Relaxed point defects in FeNi7Co4 (P4/mmm)

Each is one defect in a periodic cell, named by the atoms that it adds and removes. Nearby atoms may have rearranged, and its site needn't be the most stable one. Unless it was free, the lattice is the bulk crystal's, which may come from another functional.

One Fe vacancy (Co32Fe7Ni56, net moment 120.9 μB), relaxed in r2SCAN:
95
Lattice="6.9229 6.9229 0 -6.9229 6.9229 0 0 0 10.7152" pbc="T T T"
Ni -1.693 1.693 0
Ni 1.693 1.693 0
Fe 0 3.449 0
Fe -3.461 3.461 0
Fe 3.461 3.461 0
Ni -5.23 5.23 0
Ni -1.731 5.192 0
Ni 1.731 5.192 0
Ni 5.23 5.23 0
Fe -3.474 6.923 0
Fe 0 6.923 0
Fe 3.474 6.923 0
Ni -1.731 8.654 0
Ni 1.731 8.654 0
Fe 0 10.397 0
Ni 0 1.714 1.779
Ni -1.731 3.457 1.783
Ni 1.731 3.457 1.783
Ni -3.466 5.192 1.783
Ni 0 5.192 1.786
Ni 3.466 5.192 1.783
Ni -5.209 6.923 1.779
Ni -1.731 6.923 1.786
Ni 1.731 6.923 1.786
Ni 5.209 6.923 1.779
Ni -3.466 8.653 1.783
Ni 0 8.654 1.786
Ni 3.466 8.653 1.783
Ni -1.731 10.389 1.783
Ni 1.731 10.389 1.783
Ni 0 12.132 1.779
Co 0 0 3.564
Co -1.729 1.729 3.561
Co 1.729 1.729 3.561
Co -3.461 3.461 3.574
Co 0 3.452 3.561
Co 3.461 3.461 3.574
Co -5.194 5.194 3.561
Co -1.731 5.192 3.56
Co 1.731 5.192 3.56
Co 5.194 5.194 3.561
Co -3.471 6.923 3.561
Co 0 6.923 3.574
Co 3.471 6.923 3.561
Co -1.731 8.654 3.56
Co 1.731 8.654 3.56
Co 0 10.394 3.561
Ni 0 1.729 5.358
Ni -1.729 3.458 5.358
Ni 1.729 3.458 5.358
Ni -3.464 5.194 5.358
Ni 0 5.191 5.358
Ni 3.464 5.194 5.358
Ni -5.194 6.923 5.358
Ni -1.732 6.923 5.358
Ni 1.732 6.923 5.358
Ni 5.194 6.923 5.358
Ni -3.464 8.652 5.358
Ni 0 8.655 5.358
Ni 3.464 8.652 5.358
Ni -1.729 10.387 5.358
Ni 1.729 10.387 5.358
Ni 0 12.117 5.358
Co -3.461 3.461 7.141
Co 3.461 3.461 7.141
Co 0 6.923 7.141
Co 0 0 7.152
Co -1.729 1.729 7.154
Co 1.729 1.729 7.154
Co 0 3.452 7.154
Co -5.194 5.194 7.154
Co -1.731 5.192 7.155
Co 1.731 5.192 7.155
Co 5.194 5.194 7.154
Co -3.471 6.923 7.154
Co 3.471 6.923 7.154
Co -1.731 8.654 7.155
Co 1.731 8.654 7.155
Co 0 10.394 7.154
Ni 0 1.714 8.936
Ni -1.731 3.457 8.933
Ni 1.731 3.457 8.933
Ni -3.466 5.192 8.933
Ni 0 5.192 8.93
Ni 3.466 5.192 8.933
Ni -5.209 6.923 8.936
Ni -1.731 6.923 8.93
Ni 1.731 6.923 8.93
Ni 5.209 6.923 8.936
Ni -3.466 8.653 8.933
Ni 0 8.654 8.93
Ni 3.466 8.653 8.933
Ni -1.731 10.389 8.933
Ni 1.731 10.389 8.933
Ni 0 12.132 8.936

One Co vacancy (Co31Fe8Ni56, net moment 122.7 μB), relaxed in r2SCAN:
95
Lattice="6.9229 6.9229 0 -6.9229 6.9229 0 0 0 10.7152" pbc="T T T"
Fe 0 0 0.016
Ni -1.729 1.729 0.006
Ni 1.729 1.729 0.006
Fe -3.461 3.461 0
Fe 0 3.452 0.01
Fe 3.461 3.461 0
Ni -5.194 5.194 0.006
Ni -1.733 5.19 0.005
Ni 1.733 5.19 0.005
Ni 5.194 5.194 0.006
Fe -3.471 6.923 0.01
Fe 3.471 6.923 0.01
Ni -1.733 8.656 0.005
Ni 1.733 8.656 0.005
Fe 0 10.393 0.01
Ni 0 1.725 1.804
Ni -1.733 3.458 1.799
Ni 1.733 3.458 1.799
Ni -3.464 5.19 1.799
Ni 0 5.193 1.788
Ni 3.464 5.19 1.799
Ni -5.198 6.923 1.804
Ni -1.73 6.923 1.788
Ni 1.73 6.923 1.788
Ni 5.198 6.923 1.804
Ni -3.464 8.656 1.799
Ni 0 8.653 1.788
Ni 3.464 8.656 1.799
Ni -1.733 10.387 1.799
Ni 1.733 10.387 1.799
Ni 0 12.121 1.804
Co -1.697 1.697 3.566
Co 1.697 1.697 3.566
Co -3.461 3.461 3.574
Co 0 3.454 3.576
Co 3.461 3.461 3.574
Co -5.226 5.226 3.566
Co -1.729 5.194 3.562
Co 1.729 5.194 3.562
Co 5.226 5.226 3.566
Co -3.469 6.923 3.576
Co 0 6.923 3.575
Co 3.469 6.923 3.576
Co -1.729 8.652 3.562
Co 1.729 8.652 3.562
Co 0 10.392 3.576
Ni 0 1.724 5.34
Ni -1.732 3.46 5.349
Ni 1.732 3.46 5.349
Ni -3.463 5.191 5.349
Ni 3.463 5.191 5.349
Ni -5.199 6.923 5.34
Ni 5.199 6.923 5.34
Ni -3.463 8.655 5.349
Ni 3.463 8.655 5.349
Ni -1.732 10.386 5.349
Ni 1.732 10.386 5.349
Ni 0 12.122 5.34
Ni 0 5.193 5.356
Ni -1.73 6.923 5.356
Ni 1.73 6.923 5.356
Ni 0 8.653 5.356
Co 0 0 7.119
Co -1.729 1.729 7.147
Co 1.729 1.729 7.147
Co -3.461 3.461 7.137
Co 0 3.453 7.128
Co 3.461 3.461 7.137
Co -5.194 5.194 7.147
Co -1.731 5.192 7.15
Co 1.731 5.192 7.15
Co 5.194 5.194 7.147
Co -3.469 6.923 7.128
Co 0 6.923 7.14
Co 3.469 6.923 7.128
Co -1.731 8.653 7.15
Co 1.731 8.653 7.15
Co 0 10.392 7.128
Ni 0 1.728 8.929
Ni -1.729 3.459 8.927
Ni 1.729 3.459 8.927
Ni -3.464 5.194 8.927
Ni 0 5.189 8.93
Ni 3.464 5.194 8.927
Ni -5.195 6.923 8.929
Ni -1.734 6.923 8.93
Ni 1.734 6.923 8.93
Ni 5.195 6.923 8.929
Ni -3.464 8.652 8.927
Ni 0 8.657 8.93
Ni 3.464 8.652 8.927
Ni -1.729 10.387 8.927
Ni 1.729 10.387 8.927
Ni 0 12.118 8.929
Fe 0 6.923 10.713
